Relaxed surfaces of Zn2Hf6C4HgBi (P21/m)

Miller indices refer to the conventional cell with roughly a = 5.7 Å, b = 3.3 Å, c = 24.1 Å, beta = 94.5°. A slab's termination, or an adsorbate's site, needn't be the most stable one. Unless it was free, the lattice is the bulk crystal's, which may come from another functional.

A (001) slab (2 Bi, 8 C, 12 Hf, 2 Hg and 4 Zn atoms), relaxed in r2SCAN:
28
Lattice="3.3307 0 0 0 5.7733 0 0 0 35.9805" pbc="T T F"
Bi 0.833 2.423 7.368
Hg 2.498 5.28 7.729
Hf 2.498 1.481 9.95
Hf 0.833 4.334 9.969
C 0.833 0.507 11.088
C 2.498 3.387 11.098
Hf 0.833 2.429 12.482
Hf 2.498 5.316 12.473
C 2.498 1.473 13.842
C 0.833 4.346 13.875
Hf 0.833 0.51 14.982
Hf 2.498 3.383 15.044
Zn 2.498 5.486 17.107
Zn 0.833 2.255 17.235
Zn 2.498 3.518 18.745
Zn 0.833 0.288 18.874
Hf 0.833 2.39 20.936
Hf 2.498 5.263 20.998
C 2.498 1.427 22.106
C 0.833 4.3 22.138
Hf 0.833 0.458 23.508
Hf 2.498 3.344 23.498
C 0.833 2.386 24.882
C 2.498 5.267 24.892
Hf 2.498 1.439 26.011
Hf 0.833 4.292 26.031
Hg 0.833 0.493 28.251
Bi 2.498 3.351 28.612

A (11-2) slab (8 Bi, 32 C, 48 Hf, 8 Hg and 16 Zn atoms), relaxed in r2SCAN with the first 52 atoms held:
112
Lattice="6.6652 0 0 1.6471 24.3046 0 0 0 28.8026" pbc="T T F"
C 3.332 7.707 12.096
C 6.67 7.717 12.097
Zn 4.873 1.602 12.27
Zn 1.774 1.531 12.422
C 1.657 20.81 12.396
C 4.978 20.835 12.384
Bi 3.346 14.404 12.718
Hg 6.655 14.565 12.672
Hf 1.673 9.014 12.818
Hf 4.998 9.001 12.816
Hf 6.673 3.846 12.878
Hf 3.329 3.89 12.863
Hf 6.655 22.122 13.112
Hf 3.312 22.166 13.096
Hf 1.647 16.999 13.157
Hf 4.986 17.011 13.158
Hg 3.329 11.447 13.303
Bi 6.638 11.609 13.257
Zn 6.563 0.177 13.552
C 1.662 5.202 13.579
C 5.006 5.177 13.591
Zn 3.464 0.106 13.704
C 3.314 18.295 13.877
C 6.652 18.305 13.878
Hf 3.336 6.731 14.256
Hf 6.666 6.732 14.255
Hf 1.654 19.85 14.548
Hf 4.984 19.85 14.547
C 1.668 8.276 14.925
C 5.006 8.287 14.926
Zn 3.208 2.171 15.099
C 3.313 21.404 15.212
C 6.658 21.379 15.224
Zn 6.774 2.1 15.25
Bi 1.682 14.973 15.546
Hg 4.991 15.134 15.5
Hf 3.334 9.57 15.645
Hf 6.673 9.583 15.646
Hf 5.008 4.415 15.706
Hf 1.665 4.459 15.691
Hf 1.647 22.735 15.925
Hf 4.991 22.691 15.94
Hf 3.321 17.581 15.986
Hf 6.647 17.568 15.985
Hg 1.665 12.016 16.131
Bi 4.974 12.178 16.085
Zn 4.899 0.746 16.381
C 3.342 5.747 16.419
C 6.663 5.772 16.407
Zn 1.8 0.675 16.532
C 1.65 18.864 16.705
C 4.988 18.874 16.706
Hf 4.982 16.229 7.442
Hf 1.656 15.979 7.773
C 3.291 17.313 8.163
C 6.678 17.311 8.168
Bi 5.041 13.896 9.016
Hf 1.655 18.751 9.064
Hf 4.978 18.752 9.086
Zn 3.355 1.247 9.399
C 3.298 20.259 9.603
C 6.673 20.261 9.602
Hg 1.694 13.816 9.896
Hf 1.708 3.384 10.218
Hf 4.977 3.425 10.172
Hg 4.902 10.888 10.305
Hf 3.33 16.376 10.328
Hf 6.636 16.399 10.313
Hf 4.985 21.517 10.294
Hf 1.651 21.579 10.318
Bi 1.604 10.946 10.386
Zn 6.687 1.02 10.614
C 6.675 4.694 10.729
Zn 3.653 23.881 10.738
C 3.34 4.716 10.762
Zn 6.338 23.857 10.764
C 1.652 17.731 11.064
C 4.981 17.738 11.06
Hf 1.665 6.203 11.562
Hf 5.008 6.201 11.577
Hf 3.316 19.264 11.761
Hf 6.655 19.264 11.759
Hf 1.665 7.317 17.043
Hf 5.004 7.317 17.042
Hf 3.312 20.38 17.225
Hf 6.655 20.379 17.241
C 3.338 8.843 17.743
C 6.668 8.85 17.739
Zn 1.981 2.725 18.038
C 4.98 21.866 18.041
Zn 4.667 2.7 18.065
C 1.644 21.888 18.074
Zn 6.651 1.257 18.188
Bi 6.716 15.636 18.417
Hf 6.669 5.003 18.485
Hf 3.335 5.064 18.509
Hf 1.684 10.182 18.49
Hf 4.99 10.206 18.474
Hg 3.418 15.693 18.497
Hf 3.343 23.157 18.631
Hf 6.612 23.197 18.585
Hg 6.626 12.766 18.907
C 1.647 6.32 19.201
C 5.022 6.322 19.2
Zn 3.318 1.029 19.404
Hf 3.341 7.829 19.717
Hf 6.664 7.831 19.739
Bi 3.279 12.685 19.787
C 1.642 9.271 20.635
C 5.028 9.269 20.64
Hf 6.664 10.602 21.029
Hf 3.338 10.353 21.361

A (203) slab (8 Bi, 32 C, 48 Hf, 8 Hg and 16 Zn atoms), relaxed in r2SCAN with the first 54 atoms held:
112
Lattice="3.3307 0 0 0 52.1647 0 0 0 24.642" pbc="T T F"
Hf 0.833 2.94 10.228
Hf 2.498 28.975 10.235
Zn 2.498 0.664 10.343
Hf 0.833 16.984 10.317
Hf 2.498 43.075 10.305
Bi 2.498 14.332 10.402
Hg 0.833 40.578 10.359
C 2.498 4.379 10.643
C 0.833 30.431 10.641
C 2.498 18.412 10.727
C 0.833 44.488 10.737
Hf 0.833 6.016 10.961
Hf 0.833 20.068 11.045
Hf 2.498 32.096 10.96
Hf 2.498 46.149 11.044
C 2.498 7.676 11.269
C 0.833 33.752 11.278
C 2.498 21.734 11.364
C 0.833 47.786 11.362
Hg 2.498 11.587 11.646
Bi 0.833 37.833 11.603
Hf 0.833 9.09 11.7
Hf 2.498 35.181 11.688
Zn 0.833 51.501 11.662
Hf 0.833 23.189 11.77
Hf 2.498 49.224 11.777
Zn 2.498 25.619 11.868
Zn 0.833 1.638 12.774
Hf 2.498 4.067 12.872
Hf 2.498 18.166 12.942
Hf 0.833 30.197 12.865
Hg 0.833 15.67 12.996
Zn 2.498 27.92 12.98
Bi 2.498 41.588 13.039
Hf 0.833 44.241 12.954
C 0.833 5.523 13.278
C 2.498 31.635 13.28
C 0.833 19.58 13.374
C 2.498 45.669 13.364
Hf 2.498 7.188 13.597
Hf 0.833 33.272 13.598
Hf 2.498 21.241 13.681
Hf 0.833 47.325 13.683
C 0.833 8.844 13.915
C 2.498 34.933 13.906
C 0.833 22.878 13.999
C 2.498 48.99 14.001
Bi 0.833 12.925 14.24
Hf 2.498 10.273 14.325
Zn 0.833 26.593 14.299
Hf 0.833 36.347 14.337
Hg 2.498 38.843 14.283
Hf 2.498 24.316 14.414
Hf 0.833 50.446 14.407
Hg 0.833 13.383 7.489
Bi 2.498 39.401 7.536
Hf 2.498 1.955 7.674
Hf 0.833 28.012 7.681
Hf 2.498 15.887 7.803
Hf 0.833 41.976 7.767
C 0.833 3.326 7.948
C 0.833 17.256 8.04
C 2.498 29.394 7.959
C 2.498 43.356 8.044
Zn 2.498 25.874 8.385
Zn 0.833 52.011 8.445
Hf 2.498 4.933 8.464
Hf 2.498 18.903 8.54
Hf 0.833 30.989 8.465
Hf 0.833 45.005 8.54
C 0.833 6.521 8.647
C 2.498 32.609 8.642
Bi 0.833 10.5 8.723
C 0.833 20.501 8.725
Hg 2.498 36.528 8.735
C 2.498 46.607 8.725
Hf 2.498 7.921 9.042
Zn 0.833 24.21 9.012
Hf 2.498 21.923 9.148
Hf 0.833 33.982 9.06
Hf 0.833 48.026 9.16
Zn 2.498 50.368 9.182
Zn 0.833 26.653 10.242
Zn 2.498 0.603 14.4
Hf 0.833 5.334 15.494
Zn 0.833 29.053 15.46
Hf 2.498 31.395 15.482
Zn 2.498 3.047 15.63
Hf 0.833 19.335 15.6
Hf 2.498 45.439 15.582
C 2.498 6.755 15.917
Bi 2.498 16.757 15.919
C 0.833 32.815 15.917
Hg 0.833 42.893 15.907
C 2.498 20.736 15.995
C 0.833 46.813 16
Hf 0.833 8.353 16.102
Hf 2.498 34.417 16.102
Hf 0.833 22.324 16.178
Zn 2.498 27.41 16.197
Hf 2.498 48.433 16.177
Zn 0.833 1.382 16.257
C 2.498 10.001 16.602
C 0.833 36.065 16.598
C 2.498 23.93 16.694
C 0.833 50.027 16.684
Hf 0.833 11.369 16.839
Hf 2.498 37.446 16.875
Hf 0.833 25.302 16.968
Hf 2.498 51.409 16.961
Bi 0.833 40.02 17.106
Hg 2.498 13.874 17.153

A (102) slab (6 Bi, 24 C, 36 Hf, 6 Hg and 12 Zn atoms), relaxed in r2SCAN with the first 34 atoms held:
84
Lattice="3.3307 0 0 0 27.3839 0 0 0 29.6547" pbc="T T F"
C 2.498 21.668 11.844
Zn 2.498 25.583 11.972
Hf 0.833 23.155 12.108
Hf 0.833 2.852 12.523
C 2.498 4.324 12.797
Zn 2.498 0.597 12.857
Hf 0.833 5.984 12.957
C 2.498 7.666 13.103
Hg 2.498 11.595 13.102
Hf 0.833 9.115 13.396
Hf 2.498 18.269 13.759
Hg 0.833 15.789 14.053
C 0.833 19.718 14.052
Hf 2.498 21.4 14.198
Zn 0.833 26.787 14.298
C 0.833 23.06 14.357
Hf 2.498 24.532 14.632
Hf 2.498 4.228 15.047
Zn 0.833 1.801 15.183
C 0.833 5.716 15.311
Hf 2.498 7.405 15.467
C 0.833 9.084 15.625
Bi 0.833 13.176 15.555
Hf 2.498 10.545 15.895
Hf 0.833 19.685 16.283
Bi 2.498 17.053 16.623
C 2.498 21.146 16.553
Hf 0.833 22.825 16.711
C 2.498 24.513 16.868
Zn 2.498 1.045 16.995
Hf 0.833 26.001 17.131
Hf 0.833 5.698 17.547
C 2.498 7.169 17.821
Zn 2.498 3.442 17.88
Hf 0.833 0.232 7.777
C 2.498 1.642 7.753
Hg 2.498 8.758 7.905
Hf 0.833 3.297 8.07
C 2.498 4.935 8.096
Hf 0.833 6.338 8.366
Hg 0.833 13.058 8.419
Hf 2.498 15.571 8.795
C 0.833 16.934 8.974
Zn 0.833 23.997 9.245
Zn 2.498 25.796 9.157
Hf 2.498 18.608 9.341
C 0.833 20.219 9.361
Hf 2.498 21.668 9.637
Hf 2.498 1.56 10.068
C 0.833 3.065 10.278
Bi 0.833 10.355 10.346
Hf 2.498 4.653 10.488
C 0.833 6.323 10.597
Zn 0.833 26.882 10.722
Hf 2.498 7.757 10.895
Hf 0.833 16.812 11.296
Bi 2.498 14.115 11.362
C 2.498 18.316 11.539
Hf 0.833 19.983 11.726
Hf 0.833 8.846 17.933
C 2.498 10.517 18.118
Hg 2.498 14.581 18.261
Hf 0.833 12.009 18.357
Hf 2.498 21.067 18.806
Zn 0.833 2.043 19.077
C 0.833 22.499 19.066
Hf 2.498 24.189 19.176
Hg 0.833 18.612 19.331
C 0.833 25.787 19.383
Hf 2.498 27.292 19.624
Hf 2.498 7.169 20.025
Zn 0.833 4.821 20.329
C 0.833 8.62 20.304
Hf 2.498 10.23 20.325
Zn 2.498 3.054 20.724
C 0.833 11.912 20.66
Hf 2.498 13.303 20.837
Bi 0.833 15.905 20.867
Hf 0.833 22.485 21.297
C 2.498 23.918 21.554
Hf 0.833 25.512 21.588
Bi 2.498 19.928 21.887
C 2.498 27.172 21.946
Hf 0.833 1.178 21.988

A (11-1) slab (8 Bi, 32 C, 48 Hf, 8 Hg and 16 Zn atoms), relaxed in r2SCAN with the first 68 atoms held:
112
Lattice="6.6652 0 0 -3.3536 23.9032 0 0 0 30.9734" pbc="T T F"
Hf -1.683 18.562 12.095
Hf 1.648 18.563 12.094
C 0.006 4.337 12.284
C 3.327 4.363 12.275
Bi -1.655 13.602 12.509
Hg 1.654 13.767 12.482
Hg 4.993 10.597 12.74
Bi 1.638 10.763 12.713
C -0.023 20.027 12.938
C 3.321 20.001 12.947
Hf 1.666 5.802 13.127
Hf 5 5.801 13.128
Hf -0.015 16.139 13.254
Hf 3.311 16.127 13.252
Zn 4.873 1.173 13.426
Zn 1.774 1.085 13.568
Hf 1.654 21.219 13.813
Hf -1.689 21.265 13.803
C 0.005 7.267 13.977
C 3.332 7.257 13.975
C -1.687 17.328 14.12
C 1.651 17.338 14.123
Hf 0.008 3.33 14.294
Hf 3.329 3.376 14.285
Zn 3.21 23.51 14.53
Zn 0.111 23.422 14.672
Hf 1.673 8.468 14.846
Hf 4.998 8.456 14.843
Hf -0.016 18.794 14.969
Hf 3.318 18.793 14.971
C 1.662 4.594 15.151
C 5.006 4.568 15.16
Bi 3.346 13.832 15.385
Hg -0.01 13.998 15.358
Hg 3.329 10.828 15.616
Bi -0.027 10.993 15.589
C 1.657 20.232 15.823
C -1.687 20.258 15.814
Hf 0.001 6.033 16.003
Hf 3.336 6.032 16.004
Hf -1.679 16.37 16.13
Hf 1.647 16.357 16.127
Zn 3.208 1.404 16.301
Zn 0.109 1.316 16.444
Hf -0.01 21.45 16.689
Hf 3.312 21.496 16.679
C 1.668 7.487 16.851
C 5.006 7.497 16.853
C -0.013 17.569 16.998
C 3.314 17.559 16.996
Hf 1.665 3.606 17.16
Hf 5.008 3.561 17.17
Zn 1.545 23.74 17.406
Zn -1.554 23.652 17.548
Hf 0.008 8.699 17.722
Hf 3.334 8.686 17.719
Hf -1.681 19.024 17.845
Hf 1.654 19.023 17.846
C -0.002 4.825 18.027
C 3.342 4.798 18.035
Hg -1.674 14.229 18.234
Bi 1.682 14.063 18.26
Hg 1.665 11.058 18.491
Bi 4.974 11.224 18.465
C -0.008 20.462 18.698
C 3.313 20.488 18.69
Hf 1.671 6.262 18.88
Hf 5.002 6.263 18.879
Hf 0.013 16.005 7.511
Hf 3.214 15.692 7.816
C -1.714 16.943 8.338
C 1.65 17.082 8.334
Bi 0.777 13.512 8.679
Hg 4.022 13.278 9.283
Hf -0.02 18.355 9.398
Hf 3.313 18.358 9.368
C -1.706 19.799 10.081
C 1.672 19.799 10.095
Zn 3.351 1.113 10.44
Hf -1.688 15.858 10.383
Hf 1.655 15.891 10.395
Hf -0.019 20.962 10.93
Hf 3.315 21.024 10.966
C -0.024 17.126 11.244
C 3.324 17.132 11.253
Hf 4.975 3.137 11.544
Hf 1.699 3.085 11.589
Zn 0.016 0.732 11.712
Zn 1.318 23.226 11.681
Zn -1.333 23.253 11.667
Zn -0.008 0.19 19.261
Zn 2.001 1.6 19.292
Zn 4.652 1.573 19.306
Hf -1.656 21.689 19.429
Hf 1.62 21.74 19.385
C -0.005 7.693 19.72
C 3.343 7.7 19.729
Hf 0.004 3.801 20.007
Hf 3.338 3.863 20.043
Zn -0.032 23.713 20.534
Hf 1.665 8.935 20.578
Hf 5.007 8.967 20.59
C 1.647 5.026 20.879
C 5.025 5.027 20.892
Hf 0.006 6.467 21.605
Hf 3.339 6.471 21.575
Hg -0.702 11.548 21.691
Bi 2.542 11.313 22.294
C 1.669 7.744 22.639
C 5.033 7.882 22.636
Hf 0.105 9.133 23.158
Hf 3.306 8.821 23.463

A (102) slab (6 Bi, 24 C, 36 Hf, 6 Hg and 12 Zn atoms), relaxed in r2SCAN with the first 34 atoms held:
84
Lattice="3.3307 0 0 0 27.3839 0 0 0 29.7073" pbc="T T F"
C 2.498 4.821 11.868
Hg 2.498 8.749 11.867
Hf 0.833 6.27 12.161
Hf 2.498 15.423 12.523
Hg 0.833 12.944 12.817
C 0.833 16.872 12.816
Hf 2.498 18.555 12.963
C 0.833 20.215 13.122
Zn 0.833 23.941 13.062
Hf 2.498 21.686 13.396
Hf 2.498 1.383 13.811
Zn 0.833 26.339 13.948
C 0.833 2.871 14.075
Hf 2.498 4.559 14.232
Bi 0.833 10.331 14.319
C 0.833 6.238 14.389
Hf 2.498 7.699 14.66
Hf 0.833 16.839 15.048
C 2.498 18.3 15.318
Bi 2.498 14.207 15.388
Hf 0.833 19.979 15.476
C 2.498 21.668 15.632
Zn 2.498 25.583 15.76
Hf 0.833 23.155 15.896
Hf 0.833 2.852 16.311
Zn 2.498 0.597 16.645
C 2.498 4.324 16.585
Hf 0.833 5.984 16.745
C 2.498 7.666 16.891
Hg 2.498 11.595 16.89
Hf 0.833 9.115 17.184
Hf 2.498 18.269 17.547
Hg 0.833 15.789 17.84
C 0.833 19.718 17.84
Hg 0.833 10.206 7.392
Hf 2.498 12.749 7.584
C 0.833 14.128 7.738
Hf 2.498 15.808 8.102
C 0.833 17.455 8.13
Hf 2.498 18.896 8.425
Zn 0.833 21.546 8.48
Hf 2.498 26.167 8.798
C 0.833 0.177 9.002
Bi 0.833 7.417 9.052
Hf 2.498 1.827 9.357
C 0.833 3.424 9.39
Zn 0.833 23.979 9.409
Hf 2.498 4.855 9.636
Hf 0.833 13.996 10.058
Bi 2.498 11.317 10.191
C 2.498 15.499 10.299
Hf 0.833 17.15 10.493
C 2.498 18.819 10.63
Zn 2.498 22.578 10.691
Hf 0.833 20.284 10.924
Hf 0.833 27.374 11.299
Zn 2.498 25.054 11.418
C 2.498 1.507 11.558
Hf 0.833 3.146 11.762
Hf 2.498 21.392 17.945
C 0.833 23.032 18.149
Zn 0.833 26.868 18.29
Hf 2.498 24.548 18.409
Hf 2.498 4.255 18.784
Zn 0.833 1.96 19.016
C 0.833 5.72 19.078
Hf 2.498 7.389 19.214
C 0.833 9.04 19.408
Bi 0.833 13.221 19.516
Hf 2.498 10.543 19.649
Hf 0.833 19.683 20.072
Zn 2.498 0.56 20.298
C 2.498 21.115 20.317
Hf 0.833 22.712 20.35
Bi 2.498 17.121 20.655
C 2.498 24.361 20.705
Hf 0.833 25.755 20.909
Zn 2.498 2.992 21.227
Hf 0.833 5.642 21.282
C 2.498 7.083 21.577
Hf 0.833 8.73 21.605
C 2.498 10.411 21.97
Hf 0.833 11.789 22.123
Hg 2.498 14.333 22.315

A (21-3) slab (10 Bi, 40 C, 60 Hf, 10 Hg and 20 Zn atoms), relaxed in r2SCAN with the first 56 atoms held:
140
Lattice="8.815 0 0 -0.0131 24.3603 0 0 0 25.5287" pbc="T T F"
Hf 7.231 16.403 10.704
Hg 0.307 14.076 10.83
C 5.337 17.569 10.822
Hf 3.453 19.007 10.892
C 1.567 20.42 10.967
Hf 8.493 21.615 11.083
Zn 6.696 23.793 11.1
Hf 0.95 3.383 11.264
Zn 2.914 1.194 11.448
C 7.875 4.598 11.377
Hf 5.983 6.034 11.438
Bi 0.294 11.125 11.443
C 4.093 7.462 11.504
Hf 2.208 8.652 11.628
Hf 1.56 16.616 11.767
C 8.491 17.807 11.891
Zn 0.854 24.075 11.947
Bi 3.474 14.143 11.952
Hf 6.6 19.235 11.957
C 4.708 20.671 12.018
Hf 2.819 21.885 12.131
Zn 5.887 1.475 12.295
Hf 4.09 3.653 12.312
C 2.201 4.849 12.428
Hf 0.316 6.261 12.503
C 7.246 7.699 12.573
Hg 3.461 11.193 12.565
Hf 5.352 8.866 12.692
Hf 4.714 16.857 12.837
Hg 6.605 14.53 12.964
C 2.821 18.023 12.955
Hf 0.936 19.461 13.026
C 7.865 20.874 13.101
Hf 5.976 22.069 13.217
Zn 4.18 24.247 13.234
Hf 7.248 3.837 13.398
C 5.359 5.052 13.51
Zn 0.397 1.648 13.581
Hf 3.466 6.488 13.572
C 1.576 7.916 13.638
Bi 6.592 11.579 13.577
Hf 8.507 9.106 13.761
Hf 7.858 17.07 13.901
C 5.974 18.261 14.025
Zn 7.165 0.168 14.081
Bi 0.957 14.597 14.086
Hf 4.083 19.689 14.091
C 2.191 21.125 14.152
Hf 0.302 22.34 14.265
Zn 3.37 1.929 14.428
Hf 1.573 4.107 14.446
C 8.499 5.303 14.562
Hf 6.614 6.715 14.637
C 4.729 8.153 14.707
Hg 0.944 11.647 14.698
Hf 2.836 9.32 14.825
Bi 8.317 13.505 7.196
Hf 6.494 15.883 7.512
C 4.748 17.063 7.724
Hf 2.912 18.418 7.874
C 1.021 19.818 7.864
Zn 2.238 0.733 7.958
Hf 8.086 20.974 7.953
Hg 8.544 10.29 8.122
Hf 0.204 2.838 8.152
C 7.284 4.065 8.296
Hf 5.442 5.462 8.415
C 3.578 6.869 8.405
Hf 1.814 7.974 8.426
Hg 2.683 13.684 8.451
Hf 0.765 15.913 8.637
Zn 6.92 23.598 8.632
C 7.785 17.09 8.677
Zn 0.547 23.39 8.742
Hf 5.911 18.56 8.905
C 4.08 19.943 8.852
Hf 2.215 21.162 9.001
Bi 2.964 10.589 9.056
Hf 3.312 2.942 9.241
C 1.499 4.125 9.248
C 6.612 6.965 9.39
Hf 8.448 5.561 9.461
Hf 4.758 8.211 9.546
Bi 5.987 13.7 9.518
Hf 4.053 16.109 9.563
Zn 4.986 0.628 9.657
C 2.17 17.344 9.666
Hf 0.312 18.773 9.814
C 7.23 20.216 9.822
Zn 2.913 23.622 9.888
Hf 5.331 21.45 9.987
Zn 8.479 0.996 10.105
Hf 6.586 3.138 10.155
C 4.709 4.41 10.203
Hg 6.033 10.752 10.184
C 0.958 7.265 10.342
Hf 2.829 5.815 10.361
Hf 7.868 8.422 10.495
Hf 2.199 17.3 15.034
C 0.293 18.458 15.187
Hf 7.237 19.908 15.168
Hg 4.033 14.97 15.344
C 5.357 21.312 15.325
Zn 1.6 0.366 15.424
Hf 3.48 22.584 15.374
Hf 4.735 4.272 15.542
Zn 7.153 2.1 15.641
C 2.836 5.507 15.707
Hf 0.939 6.949 15.715
Zn 5.093 0.734 15.871
C 7.897 8.379 15.862
Hf 6.013 9.613 15.965
Bi 4.08 12.023 16.011
Hf 5.308 17.512 15.982
C 3.454 18.757 16.139
Hf 1.618 20.161 16.068
C 8.567 21.597 16.281
Hf 6.754 22.78 16.288
Hf 7.851 4.56 16.527
Bi 7.102 15.134 16.473
Hf 4.155 7.162 16.624
C 5.986 5.78 16.677
Zn 0.704 2.332 16.787
Zn 3.146 2.124 16.897
C 2.281 8.633 16.852
Hf 0.486 9.81 16.891
Hg 7.383 12.038 17.077
Hf 8.252 17.749 17.103
C 6.489 18.854 17.124
Hf 4.624 20.26 17.114
C 2.782 21.657 17.233
Hg 1.522 15.433 17.407
Hf 1.047 22.885 17.376
Zn 7.841 0.629 17.571
Hf 1.98 4.749 17.576
C 0.23 5.905 17.664
Hf 7.154 7.304 17.654
C 5.319 8.659 17.805
Hf 3.572 9.84 18.017
Bi 1.749 12.218 18.333

A (101) slab (4 Bi, 16 C, 24 Hf, 4 Hg and 8 Zn atoms), relaxed in r2SCAN with the first 23 atoms held:
56
Lattice="3.3307 0 0 0 25.0473 0 0 0 26.7371" pbc="T T F"
Zn 2.498 0.729 11.299
Hf 2.498 19.061 11.293
Hf 0.833 3.006 11.425
C 0.833 20.655 11.782
C 2.498 4.392 11.988
Hf 2.498 22.042 12.346
Hf 0.833 5.987 12.477
Zn 0.833 24.318 12.471
Bi 2.498 14.315 12.797
C 2.498 7.606 12.958
Hf 0.833 16.962 12.992
Hf 0.833 8.966 13.536
C 2.498 18.339 13.55
Hg 2.498 11.455 13.745
Zn 0.833 1.442 13.819
Hf 0.833 19.952 14.041
Hf 2.498 3.848 14.173
C 2.498 21.575 14.533
C 0.833 5.253 14.73
Hf 0.833 22.98 15.09
Hf 2.498 6.875 15.222
Zn 2.498 0.338 15.443
Hg 0.833 15.373 15.517
Hf 0.833 15.371 7.663
C 2.498 16.658 7.964
Hf 0.833 18.204 8.715
Hf 2.498 2.291 8.782
C 2.498 19.773 9.059
C 0.833 3.627 9.197
Zn 0.833 0.113 9.322
Hf 0.833 21.145 9.625
Hg 0.833 13.453 9.826
Hf 2.498 5.168 9.878
Zn 2.498 23.463 9.899
C 0.833 6.727 10.228
Hf 2.498 16.016 10.241
Bi 0.833 10.637 10.73
Hf 2.498 8.076 10.766
C 0.833 17.444 10.829
C 0.833 8.478 15.698
Hf 2.498 17.873 15.822
Hf 2.498 9.903 16.232
C 0.833 19.252 16.283
Bi 0.833 12.516 16.541
Hf 2.498 20.805 16.639
Zn 2.498 2.577 16.857
Hf 0.833 4.848 16.926
C 0.833 22.359 17.292
Zn 0.833 0.884 17.454
C 2.498 6.224 17.484
Hf 0.833 7.798 17.819
Hf 2.498 23.69 17.752
Bi 2.498 16.066 18.369
C 2.498 9.39 18.472
Hf 0.833 10.717 18.904
Hg 2.498 13.22 19.421

A (21-2) slab (10 Bi, 40 C, 60 Hf, 10 Hg and 20 Zn atoms), relaxed in r2SCAN with the first 54 atoms held:
140
Lattice="8.815 0 0 2.5039 24.0013 0 0 0 26.1398" pbc="T T F"
Hf 5.352 8.552 11.056
Hg 3.461 10.882 11.137
C 8.491 17.529 11.054
Hf 6.6 18.946 11.246
Zn 0.397 1.284 11.301
Hf 7.248 3.481 11.312
C 4.708 20.371 11.435
C 5.359 4.681 11.533
Hf 3.466 6.106 11.722
Hf 2.819 21.571 11.655
Zn 9.669 23.768 11.667
Hg 6.605 14.17 11.831
C 1.576 7.522 11.914
Hf 4.714 16.499 11.912
Hf 8.507 8.697 12.143
C 2.821 17.65 12.133
Zn 3.37 1.489 12.17
Bi 6.592 11.177 12.179
Hf 9.751 19.076 12.331
Hf 1.573 3.657 12.38
C 7.865 20.477 12.531
C 8.499 4.838 12.602
Hf 6.614 6.238 12.803
Hf 5.976 21.657 12.753
C 4.729 7.664 13
Bi 9.772 14.138 12.954
Hf 7.858 16.617 12.99
Zn 4.18 23.825 12.964
Hf 2.836 8.815 13.222
C 5.974 17.792 13.219
Hg 9.759 11.144 13.302
Hf 4.083 19.208 13.412
Zn 6.695 1.547 13.466
Hf 4.731 3.744 13.478
C 2.191 20.633 13.601
C 2.842 4.943 13.698
Zn 4.648 0.029 13.832
Hf 9.117 21.833 13.821
Hf 0.949 6.368 13.887
Hg 4.088 14.433 13.997
C 7.874 7.785 14.08
Hf 2.197 16.762 14.077
Zn 0.853 1.752 14.335
Hf 5.99 8.959 14.309
Bi 4.075 11.439 14.345
C 9.119 17.913 14.299
Hf 7.872 3.92 14.546
Hf 7.234 19.339 14.496
C 5.349 20.739 14.697
C 5.982 5.1 14.768
Hf 3.459 21.92 14.919
Hf 4.097 6.5 14.968
Zn 7.974 0.086 15.129
C 2.212 7.926 15.166
Hg 2.628 13.675 7.412
Hf 9.617 16.107 7.676
Zn 8.342 1.145 7.844
C 7.912 17.313 7.911
Bi 2.953 10.683 7.952
Hf 6.543 3.338 8.094
Hf 6.055 18.683 8.191
Bi 5.855 13.75 8.289
C 4.231 20.071 8.339
C 4.763 4.453 8.417
Hf 2.4 21.087 8.448
Hg 5.961 10.414 8.549
Hf 2.923 5.807 8.651
Hf 3.953 16.063 8.717
C 1.047 7.171 8.786
Zn 9.504 23.322 8.827
Hf 8.081 8.239 8.877
C 2.111 17.222 8.877
Hf 9.076 18.655 9.24
Hf 0.805 3.181 9.26
C 7.211 20.064 9.317
C 7.824 4.401 9.386
Zn 3.189 23.467 9.429
Hg 8.967 13.863 9.463
Hf 5.38 21.36 9.595
Hf 5.927 5.843 9.711
Hf 7.188 16.21 9.653
Zn 2.63 0.849 9.818
Zn 6.012 1.311 9.826
C 4.087 7.212 9.786
Bi 9.077 10.88 9.767
C 5.32 17.411 9.87
Hf 2.252 8.471 9.961
Hf 4.094 3.367 10.195
Hf 3.473 18.809 10.158
C 2.196 4.594 10.333
C 10.412 20.198 10.301
Hf 9.147 5.978 10.632
Hf 8.517 21.371 10.575
Bi 3.496 13.852 10.665
C 7.263 7.42 10.76
Hf 10.376 16.307 10.856
Zn 7.031 23.626 10.901
Hf 5.345 16.867 15.241
Hf 9.14 9.117 15.38
Bi 7.22 14.419 15.407
Zn 3.677 1.797 15.497
Hg 7.249 11.488 15.489
C 3.448 18.049 15.464
Hf 2.174 4.06 15.646
Hf 10.367 19.483 15.58
C 9.101 5.251 15.911
C 8.497 20.879 15.854
Zn 5.72 0.551 16.042
Hf 7.228 6.633 16.045
Hf 6.587 22.123 15.98
Zn 1.915 0.169 16.164
Hf 8.469 17.006 16.196
C 5.377 8.063 16.329
Hg 10.3 14.609 16.401
C 6.623 18.242 16.43
Hf 3.47 9.277 16.509
Hf 4.78 19.614 16.525
Hf 5.32 4.104 16.619
Zn 7.527 2.032 16.772
C 3.492 5.391 16.897
C 2.875 20.992 16.859
Hf 1.646 6.774 16.967
Hf 9.898 22.212 17.015
Bi 1.398 11.621 17.12
C 8.555 8.179 17.348
Hf 2.583 17.16 17.27
Hf 6.761 9.348 17.435
Bi 4.38 14.759 17.439
Zn 1.284 2.152 17.478
C 9.605 18.262 17.452
Hf 7.783 19.669 17.546
Hg 4.85 11.7 17.711
Hf 8.311 4.388 17.781
C 5.937 21.045 17.781
C 6.466 5.389 17.875
Hf 4.649 6.798 18.014
Hf 4.154 22.185 18.051
Zn 8.641 0.334 18.339
C 2.788 8.136 18.295
Hf 1.064 9.223 18.637
